Relaxed structures: amorphous La68Si32 oxide

A learned potential made each cell by melting and quenching, and DFT then relaxed it at 0 K.

A cell of the glass, with its volume free (La26O63Si12), relaxed in r2SCAN+rVV10:
101
Lattice="11.572 0 0 0 11.572 0 0 0 11.572" pbc="T T T"
O 9.968 8.646 0.058
O 11.146 5.119 0.412
O 2.751 8.731 0.449
O 3.365 0.199 0.467
La 10.207 1.598 0.513
Si 3.917 7.581 0.606
O 0.811 1.616 0.788
La 0.675 7.181 0.826
La 5.263 10.78 1.128
O 5.263 8.231 1.298
La 7.891 8.325 1.337
O 10.539 10.897 1.407
O 4.374 2.959 1.567
O 9.089 3.262 1.6
La 1.648 10.848 1.58
O 3.265 6.563 1.734
O 8.085 5.909 1.928
La 6.699 2.787 2.153
O 10.519 7.143 2.416
O 7.039 10.054 2.838
La 10.444 4.773 2.948
O 8.451 0.873 3.132
La 3.496 4.43 3.08
O 3.511 10.158 3.178
O 6.064 4.812 3.287
O 5.862 0.737 3.357
Si 7.34 5.838 3.367
O 0.499 9.045 3.4
La 4.563 8.026 3.632
Si 7.23 11.442 3.642
O 0.891 0.429 3.697
O 1.196 4.517 3.697
O 6.841 7.321 3.833
Si 10.885 7.957 3.778
La 10.368 11.016 3.946
O 9.554 8.811 4.199
O 8.334 5.271 4.528
O 3.296 2.729 4.721
O 11.284 6.788 4.845
O 10.296 3.485 4.883
O 4.027 5.914 4.9
La 2.065 10.498 5.009
La 0.875 2.546 5.09
O 7.616 11.193 5.213
O 2.917 8.34 5.436
La 4.81 1.34 5.541
O 6.395 2.83 5.539
La 8.648 2.042 5.649
La 1.808 6.095 5.814
O 10.668 0.911 5.863
O 5.392 8.796 5.908
La 7.764 8.679 5.953
La 5.937 5.076 6.053
O 0.002 9.945 6.09
La 9.787 5.479 6.593
Si 3.979 8.603 6.649
O 2.02 0.888 6.662
O 9.976 7.962 6.987
O 0.478 4.645 7.056
O 7.319 6.6 7.079
Si 11.42 8.714 7.139
O 1.092 7.722 7.335
O 3.47 10.079 7.273
O 8.671 3.57 7.527
O 5.472 0.252 7.744
O 3.481 2.779 7.775
O 3.9 7.546 7.836
La 11.146 0.195 8.012
O 8.978 1.055 8.088
Si 2.395 1.576 8.085
O 5.054 4.893 8.313
O 7.643 9.145 8.382
Si 4.307 10.98 8.44
O 11.37 9.491 8.595
Si 8.729 2.529 8.756
O 1.054 2.003 8.87
O 3.109 0.404 9.009
Si 4.043 3.841 8.957
O 9.915 5.726 9.066
La 5.951 7.311 9.179
O 7.232 2.299 9.364
La 9.467 7.947 9.38
La 0.396 4.667 9.47
La 2.221 8.569 9.547
La 7.293 11.088 9.541
O 4.817 9.96 9.568
O 2.755 4.266 9.815
O 4.8 2.779 9.994
O 9.754 2.896 9.964
O 0.904 6.918 10.186
O 9.869 11.139 10.432
Si 6.269 2.556 10.647
O 7.726 7.006 10.724
O 4.161 7.068 10.673
O 0.611 9.871 11.207
La 8.817 4.989 11.298
O 6.771 3.812 11.495
O 7.127 9.969 11.475
Si 10.611 10.141 11.509
O 6.348 1.212 11.551
La 2.848 2.291 11.562

A cell of the glass, with its volume free (La26O63Si12), relaxed in r2SCAN+rVV10:
101
Lattice="11.5261 0 0 0 11.5261 0 0 0 11.5261" pbc="T T T"
O 8.463 9.303 0.107
O 3.861 7.271 0.181
O 4.33 4.398 0.286
La 4 2.101 0.433
O 0.584 9.128 0.458
O 1.734 2.93 0.633
O 11.151 6.717 0.732
La 10.047 4.185 0.929
La 2.256 5.401 0.954
O 8.396 5.637 1.136
La 7.219 10.996 1.297
O 6.21 7.491 1.39
La 6.233 4.974 1.543
O 10.578 2.008 1.598
Si 0.33 7.963 1.583
O 4.713 10.191 1.715
La 8.698 7.806 1.815
O 9.827 10.995 2.034
O 5.41 1.188 2.188
O 1.748 7.503 2.2
O 2.858 0.52 2.275
Si 9.84 0.995 2.623
O 0.242 4.646 2.635
Si 4.341 11.519 2.601
La 1.35 2.323 2.831
O 10.866 8.417 2.798
O 8.244 1.154 2.942
O 3.179 4.124 2.892
O 7.593 9.359 3.154
O 7.109 3.876 3.411
La 5.262 8.577 3.487
O 5.089 5.947 3.629
O 10.776 1.005 3.972
O 9.606 4.452 4.019
Si 3.923 4.894 4.092
O 4.874 11.191 4.087
Si 11.214 4.757 4.165
La 6.378 1.674 4.336
O 3.283 8.918 4.491
Si 8.083 4.266 4.647
La 1.154 8.246 4.613
La 9.564 10.368 4.682
O 0.506 3.634 5.012
O 4.66 3.709 5.05
O 11.415 6.119 5.022
O 2.743 1.858 5.088
O 3.044 5.793 5.124
O 7.706 5.68 5.386
O 1.087 10.637 5.501
O 8.004 2.929 5.587
O 7.431 11.26 5.644
O 10.609 8.766 5.832
O 5.711 9.056 5.906
La 3.344 10.833 5.851
La 0.518 1.51 6.129
Si 3.796 2.658 6.068
La 5.424 6.403 6.326
O 4.902 1.552 6.559
La 9.446 6.951 6.557
Si 6.887 9.978 6.551
O 10.154 0.181 6.788
La 1.557 5.277 6.824
O 8.102 8.921 6.829
O 1.454 7.882 7.143
O 3.112 3.61 7.18
La 8.332 1.437 7.369
O 2.102 0.701 7.719
La 0.216 10.17 7.812
O 9.193 3.68 7.922
O 5.904 5.086 7.934
O 11.003 5.672 7.947
O 3.475 9.613 7.89
O 0.273 3.216 8.042
O 3.668 6.862 7.969
O 6.603 10.674 8.022
Si 2.738 8.2 8.151
Si 10.59 4.181 8.534
O 8.545 6.779 8.76
La 4.656 0.481 8.891
O 7.059 2.187 9.137
La 7.618 4.785 9.445
La 7.786 8.819 9.401
O 10.297 9.086 9.357
La 4.056 4.92 9.493
O 11.508 0.252 9.597
O 1.957 8.411 9.587
La 1.504 1.917 9.675
O 3.873 2.556 9.672
La 11.516 7.051 9.913
O 10.367 4.42 10.136
O 1.806 5.44 10.091
O 6.105 6.314 10.59
O 3.103 0.121 10.653
Si 7.275 1.772 10.7
O 5.613 8.985 10.691
O 8.5 0.735 10.995
O 5.954 0.859 11.054
La 10.429 10.75 11.233
Si 5.447 7.554 11.443
O 7.416 3.194 11.51
La 2.97 9.544 11.493

A cell of the glass, with its volume free (La26O63Si12), relaxed in r2SCAN+rVV10:
101
Lattice="11.5397 0 0 0 11.5397 0 0 0 11.5397" pbc="T T T"
O 5.446 3.243 0.202
O 1.014 4.711 0.209
O 5.951 7.548 0.197
La 3.74 11.377 0.185
Si 9.942 8.523 0.517
O 9.995 4.733 0.708
O 3.631 6.359 0.788
La 7.715 11.294 0.825
La 11.519 0.222 1.017
O 7.833 2.299 1.207
La 7.886 6.054 1.184
La 1.455 7.58 1.319
O 8.796 9.332 1.332
Si 11.47 4.326 1.354
Si 6.351 2.873 1.571
O 10.684 7.711 1.716
O 11.313 2.827 1.962
O 1.354 9.93 2.07
O 2.117 0.837 2.328
O 6.529 4.309 2.334
O 3.979 10.547 2.389
O 5.599 1.767 2.463
O 9.792 0.175 2.587
O 0.385 5.358 2.576
Si 2.438 10.852 2.882
La 4.598 6.391 3.154
O 2.605 7.48 3.154
O 7.168 6.788 3.29
O 3.769 4.357 3.65
O 9.52 5.514 3.624
La 9.542 9.595 3.67
La 9.687 2.222 3.781
Si 11.159 5.469 4.041
La 2.224 2.726 4.056
O 7.304 9.993 4.13
La 5.47 11.523 4.097
Si 8.223 6.22 4.395
O 2.377 10.716 4.488
La 5.813 3.435 4.654
O 11.405 4.029 4.746
O 7.571 1.361 4.862
O 0.109 6.739 4.869
O 4.232 1.805 5.053
O 8.777 7.557 5.145
La 2.09 8.304 5.147
O 11.037 1.275 5.241
O 4.495 7.523 5.313
O 11.269 9.511 5.292
O 7.541 5.15 5.366
La 6.712 8.664 6.013
O 5.232 10.603 6.193
O 1.845 2.371 6.306
O 8.971 2.947 6.322
La 0.802 11.333 6.286
Si 7.935 1.673 6.443
O 4.845 4.353 6.468
La 10.392 7.787 6.871
La 11.261 3.136 7.05
O 6.531 2.204 7.103
O 2.788 9.87 7.219
O 2.034 7.247 7.35
La 4.401 6.311 7.431
O 8.536 0.545 7.458
La 3.842 2.518 7.461
Si 4.318 10.336 7.509
O 6.576 6.753 7.599
O 8.532 9.109 7.638
O 0.012 5.549 7.684
La 7.72 4.634 7.753
O 0.016 9.496 8.126
Si 1.439 6.03 8.238
O 5.216 9.248 8.34
O 4.232 0.185 8.379
O 0.385 1.055 8.426
O 2.481 4.798 8.374
O 9.046 6.476 8.472
La 6.52 0.312 8.958
O 9.813 3.782 8.969
La 9.813 10.705 9.057
O 5.18 4.037 9.283
La 1.875 9.043 9.303
La 7.272 7.995 9.457
O 2.592 2.228 9.737
O 1.176 6.726 9.725
Si 1.249 1.298 9.807
O 4.175 6.752 9.843
O 7.224 2.408 9.86
La 10.492 5.767 9.993
O 7.773 10.209 10.114
Si 6.301 3.64 10.372
O 1.67 11.335 10.419
La 3.121 4.514 10.678
O 7.371 4.844 10.681
O 0.24 1.933 10.906
La 9.412 2.675 10.929
O 9.117 7.444 11.116
O 5.744 0.207 11.178
O 9.529 0.407 11.15
O 11.03 9.355 11.174
Si 4.383 7.441 11.303
O 3.44 8.822 11.347

A cell of the glass, with its volume free (La24O60Si12), relaxed in r2SCAN+rVV10:
96
Lattice="11.3432 0 0 0 11.3432 0 0 0 11.3432" pbc="T T T"
O 3.374 5.409 0.032
La 0.695 8.725 0.037
O 7.9 4.522 0.393
O 5.578 8.273 0.703
La 5.874 5.718 0.766
O 2.972 8.672 0.806
O 5.418 0.668 1.005
La 1.889 3.933 1.1
O 2.76 1.784 1.183
O 8.892 9.164 1.292
O 8.726 1.539 1.46
O 0.827 6.334 1.52
O 5.574 3.631 1.618
Si 4.287 8.311 1.693
La 6.79 10.306 1.802
O 9.504 6.293 2.101
La 1.983 11.12 2.229
O 11.217 0.985 2.265
O 4.123 6.844 2.406
Si 10.973 5.809 2.52
O 0.598 9.189 2.498
O 11.065 4.183 2.593
Si 9.655 1.041 2.737
La 8.27 4.035 2.821
O 4.352 9.456 2.843
La 4.679 1.82 2.906
O 6.667 5.815 3.029
O 2.773 3.803 3.32
La 2.024 7.532 3.4
La 9.771 8.612 3.366
O 9.029 11.023 3.376
O 7.354 8.354 3.634
O 6.126 11.324 3.791
O 9.528 2.181 3.927
O 11.304 6.542 3.983
O 2.639 0.9 4.213
O 6.558 2.887 4.188
La 4.628 4.936 4.232
Si 7.189 6.831 4.201
La 0.823 2.73 4.351
O 8.445 6.037 4.872
La 5.465 9.468 5.056
La 7.7 1.038 5.151
O 3.05 6.388 5.177
O 5.962 6.966 5.274
O 2.938 8.908 5.538
O 9.868 8.465 5.783
O 0.479 4.197 6.059
O 7.572 9.951 6.159
O 0.564 1.31 6.293
O 4.932 4.388 6.43
La 10.383 5.983 6.351
Si 2.977 7.484 6.368
La 2.714 11.274 6.452
O 5.178 0.129 6.563
Si 9.098 9.595 6.606
O 9.812 11.069 6.586
O 1.544 7.086 7.12
Si 11.21 0.212 7.317
O 7.715 1.63 7.451
La 6.216 5.943 7.475
O 4.162 7.521 7.454
O 0.886 10.342 7.499
La 5.08 2.464 7.625
O 9.591 3.747 7.862
O 2.838 1.667 8.082
La 0.822 3.129 8.089
O 8.6 6.46 8.182
O 8.958 9.167 8.185
Si 8.314 2.848 8.35
La 6.557 10.731 8.5
O 7.025 3.85 8.589
Si 1.482 6.447 8.633
O 10.964 1.085 8.661
O 0.022 5.787 8.738
O 2.552 5.174 8.799
O 6.634 8.138 8.797
Si 8.232 7.867 8.863
O 4.323 10.261 9.249
O 5.738 1.236 9.512
O 5.09 5.782 9.591
O 1.86 7.584 9.691
La 4.22 8.183 9.821
O 8.766 2.388 9.882
O 4.08 3.299 9.922
Si 3.772 4.866 9.903
La 9.626 4.815 10.221
La 3.485 0.828 10.383
O 8.798 7.871 10.399
O 0.181 3.354 10.632
O 10.266 10.074 10.611
O 7.613 10.37 10.706
La 10.684 1.075 10.963
Si 8.871 9.417 11.056
La 6.765 2.326 11.242
O 1.414 10.974 11.279

A cell of the glass, with its volume free (La26O63Si12), relaxed in r2SCAN+rVV10:
101
Lattice="11.576 0 0 0 11.576 0 0 0 11.576" pbc="T T T"
O 2.304 9.377 0.033
La 2.201 1.254 0.176
Si 6.186 7.102 0.193
O 5.041 1.899 0.269
La 7.81 3.72 0.297
O 9.311 5.712 0.435
Si 5.474 0.389 0.757
O 4.695 6.856 0.816
La 2.364 7.211 0.864
O 8.75 11.086 0.932
La 11.172 9.811 0.952
O 9.654 2.524 1.163
O 0.101 6.344 1.176
O 4.103 11.259 1.197
O 7.1 7.352 1.529
La 0.012 3.793 1.789
O 6.023 4.387 1.81
O 2.862 3.796 1.886
O 6.469 0.539 2.049
O 1.594 0.753 2.415
La 7.418 9.519 2.626
La 5.04 2.551 2.741
O 9.714 8.775 2.691
O 1.165 9.08 2.674
La 9.209 6.517 2.769
La 8.978 1.251 2.95
O 3.045 6.225 2.989
O 10.786 11.219 3.044
La 3.036 10.411 3.138
La 5.531 6.304 3.245
O 9.895 4.431 3.288
Si 2.736 4.668 3.306
Si 0.43 0.616 3.536
O 11.288 2.06 3.72
O 5.194 9.132 3.772
O 7.13 2.353 4.007
O 1.3 4.31 3.966
O 7.529 7.612 4.029
O 4.043 0.939 4.136
O 3.902 4.087 4.329
La 11.217 9.212 4.463
O 7.889 11.042 4.531
O 1.173 11.414 4.79
O 6.673 4.895 4.858
Si 7.204 3.416 5.236
O 10.419 6.775 5.2
La 10.857 4.071 5.333
Si 4.783 8.683 5.337
O 3.267 9.278 5.403
La 5.677 0.238 5.557
La 2.554 2.23 5.558
O 4.986 7.088 5.595
O 9.838 0.652 5.814
O 8.637 3.428 5.989
Si 8.636 11.099 6.007
O 6.091 2.776 6.327
La 7.886 7.393 6.263
O 9.33 9.661 6.282
O 5.754 9.47 6.398
O 0.387 2.18 6.518
O 0.465 8.326 6.625
Si 11.225 6.905 6.676
O 3.687 0.533 6.891
La 5.037 4.938 6.908
Si 10.886 1.084 7.048
O 0.431 5.521 6.981
O 7.555 0.089 7.104
La 2.116 10.226 7.212
O 3.227 3.472 7.379
O 11.522 11.288 7.615
O 7.137 5.562 7.655
O 10.004 7.119 7.742
O 10.035 1.836 8.205
La 7.784 2.738 8.238
O 7.825 8.363 8.363
La 10.322 9.357 8.668
La 4.187 1.792 8.832
La 6.181 9.653 8.956
O 3.704 9.311 9.085
O 5.656 3.493 9.218
La 1.3 4.492 9.279
O 1.103 9.484 9.293
La 8.401 6.294 9.485
O 8.746 3.965 9.815
O 8.656 10.645 9.892
O 2.775 11.512 9.908
O 11.138 5.746 10.106
Si 2.502 9.871 10.072
O 2.913 2.945 10.194
La 10.399 1.666 10.546
O 2.646 5.736 10.614
O 7.947 1.462 10.726
O 6.386 8.286 10.73
O 6.568 5.712 10.979
O 10.316 8.03 11.05
Si 7.977 11.447 11.112
O 0.49 3.041 11.197
La 4.447 4.431 11.229
O 6.323 11.108 11.185
O 0.174 0.112 11.415
Si 10.675 6.474 11.453

A cell of the glass, with its volume free (La26O63Si12), relaxed in r2SCAN+rVV10:
101
Lattice="11.536 0 0 0 11.536 0 0 0 11.536" pbc="T T T"
O 5.593 6.501 0.136
O 3.567 11.1 0.064
Si 10.766 0.899 0.194
O 10.319 2.454 0.333
O 5.55 2.059 0.364
La 1.174 10.223 0.6
O 1.966 2.709 0.898
O 11.102 5.305 0.897
La 1.644 6.533 0.937
O 8.17 6.75 0.879
O 3.246 8.729 1.123
O 7.746 0.913 1.303
O 11.189 0.298 1.637
Si 6.57 1.948 1.657
La 6.454 8.239 1.93
O 8.624 9.467 1.85
La 3.433 1.432 1.998
O 7.255 3.373 2.074
O 11.424 8.934 2.248
La 0.161 3.075 2.336
O 4.32 3.976 2.355
La 8.987 5.207 2.45
O 2.216 11.077 2.589
Si 9.846 8.907 2.761
O 5.699 1.437 2.942
O 2.182 5.562 3.085
O 5.934 10.118 3.057
O 9.588 7.379 3.274
Si 3.199 4.345 3.486
O 4.909 7.515 3.472
La 7.735 11.359 3.539
O 2.264 3.005 3.663
La 3.778 9.598 3.767
O 10.764 4.72 3.957
O 9.825 9.922 4.111
O 7.371 5.402 4.206
La 0.467 11.093 4.204
O 11.453 1.728 4.299
La 0.371 6.931 4.322
La 6.248 3.356 4.352
O 4.042 4.54 4.903
O 1.853 8.758 4.901
O 7.615 1.679 5.117
La 5.203 6.611 5.419
O 3.098 11.311 5.463
La 0.714 3.348 5.733
O 7.248 10.381 5.896
O 10.414 7.21 6.035
La 8.806 5.661 6.094
O 1.409 5.765 6.068
O 4.827 8.998 6.125
O 2.648 2.203 6.505
O 7.147 7.801 6.495
La 9.557 9.222 6.504
O 0.103 10.458 6.573
Si 3.403 0.783 6.696
O 6.349 4.553 6.72
Si 6.353 9.257 6.667
O 10.156 3.881 6.787
O 4.945 1.256 7.096
La 2.308 9.414 7.099
La 7.445 0.944 7.299
O 3.504 6.776 7.407
Si 1.99 6.131 7.529
La 4.091 3.693 7.604
O 0.278 2.376 8.064
O 2.902 11.524 8.051
Si 10.394 3.206 8.223
O 9.035 10.777 8.156
Si 6.823 4.522 8.334
O 2.05 4.726 8.319
O 1.116 7.343 8.265
O 6.26 9.588 8.275
O 8.273 5.201 8.392
La 11.185 0.134 8.599
O 9.312 2.046 8.577
O 6.644 2.959 8.77
O 10.188 8.153 8.968
O 5.537 5.259 9.078
La 5.185 7.618 9.218
Si 0.23 8.257 9.343
O 0.844 9.738 9.326
O 10.669 4.193 9.485
O 6.94 0.428 9.749
La 4.645 0.646 9.733
O 3.675 2.743 9.721
O 3.52 8.956 10.018
O 7.49 7.34 10.056
La 8.02 9.994 10.154
La 1.365 3.302 10.263
La 9.872 6.111 10.391
La 8.137 2.281 10.676
O 9.691 0.055 10.835
O 0.597 0.774 10.789
O 0.344 7.657 10.848
O 7.558 4.715 11.012
O 2.66 5.208 11.113
Si 7.138 6.267 11.24
La 4.69 4.273 11.442
O 5.68 9.397 11.407
Si 4.048 9.518 11.459
